Relaxed crystal structures

Ba2Mn2O5 (I4/mmm), relaxed in r2SCAN+U:
{"group": "I4/mmm", "cell": {"a": 5.48, "c": 8.439}, "sites": [["Ba", "4c", 0, 0.5, 0], ["Mn", "4e", 0, 0, 0.2316], ["O", "2a", 0, 0, 0], ["O", "8f", 0.25, 0.25, 0.25]]}

MnCrO3 (P-1), relaxed in r2SCAN+U:
{"group": "P-1", "cell": {"a": 5.281, "b": 5.618, "c": 5.421, "alpha": 52.53, "beta": 56, "gamma": 56.51}, "sites": [["Mn", "2i", 0.3425, 0.3562, 0.3578], ["Cr", "2i", 0.1566, 0.1528, 0.1535], ["O", "2i", 0.5664, 0.9193, 0.2445], ["O", "2i", 0.2549, 0.5512, 0.947], ["O", "2i", 0.9665, 0.2304, 0.5516]]}

MnReO4 (P2/c), relaxed in r2SCAN+U:
{"group": "P2/c", "cell": {"a": 4.763, "b": 5.644, "c": 5.092, "beta": 93.01}, "sites": [["Mn", "2f", 0.5, 0.6759, 0.25], ["Re", "2e", 0, 0.1686, 0.25], ["O", "4g", 0.2066, 0.1045, 0.9407], ["O", "4g", 0.2608, 0.3711, 0.388]]}

MnReO4 (P-1), relaxed in r2SCAN+U:
{"group": "P-1", "cell": {"a": 4.829, "b": 5.609, "c": 5.001, "alpha": 91.27, "beta": 93.62, "gamma": 88.75}, "sites": [["Mn", "2i", 0.4889, 0.6507, 0.2625], ["Re", "2i", 0.0248, 0.1399, 0.221], ["O", "2i", 0.2472, 0.1264, 0.9252], ["O", "2i", 0.8098, 0.1161, 0.5808], ["O", "2i", 0.2597, 0.3608, 0.3879], ["O", "2i", 0.757, 0.3455, 0.1102]]}

MnRuO4 (P2/c), relaxed in r2SCAN+U:
{"group": "P2/c", "cell": {"a": 4.398, "b": 5.483, "c": 4.933, "beta": 90.78}, "sites": [["Mn", "2e", 0, 0.1432, 0.25], ["Ru", "2f", 0.5, 0.6484, 0.25], ["O", "4g", 0.2326, 0.1132, 0.5795], ["O", "4g", 0.2586, 0.3816, 0.0818]]}

MnOsO4 (P2/c), relaxed in r2SCAN+U:
{"group": "P2/c", "cell": {"a": 4.629, "b": 5.578, "c": 5.135, "beta": 93.07}, "sites": [["Mn", "2e", 0, 0.1609, 0.25], ["Os", "2f", 0.5, 0.6548, 0.25], ["O", "4g", 0.2397, 0.1323, 0.6016], ["O", "4g", 0.2846, 0.3863, 0.0706]]}

CsMnO2 (I41/amd), relaxed in r2SCAN+U:
{"group": "I4_1/amd", "origin": 2, "cell": {"a": 6.151, "c": 8.452}, "sites": [["Mn", "4a", 0, 0.75, 0.125], ["Cs", "4b", 0, 0.25, 0.375], ["O", "8c", 0, 0, 0]]}

MnTcO4 (P-1), relaxed in r2SCAN+U:
{"group": "P-1", "cell": {"a": 4.697, "b": 5.57, "c": 5.105, "alpha": 87.75, "beta": 93.37, "gamma": 88.6}, "sites": [["Mn", "2i", 0.497, 0.6671, 0.2493], ["Tc", "2i", 0.027, 0.165, 0.2418], ["O", "2i", 0.2243, 0.1179, 0.9419], ["O", "2i", 0.8006, 0.1118, 0.5786], ["O", "2i", 0.265, 0.3782, 0.3977], ["O", "2i", 0.7379, 0.3566, 0.1112]]}

MnTcO3 (R-3), relaxed in r2SCANh:
{"group": "R-3", "cell": {"a": 5.232, "c": 14.166}, "sites": [["Mn", "6c", 0, 0, 0.1374], ["Tc", "6c", 0, 0, 0.3431], ["O", "18f", 0.0163, 0.3135, 0.2548]]}
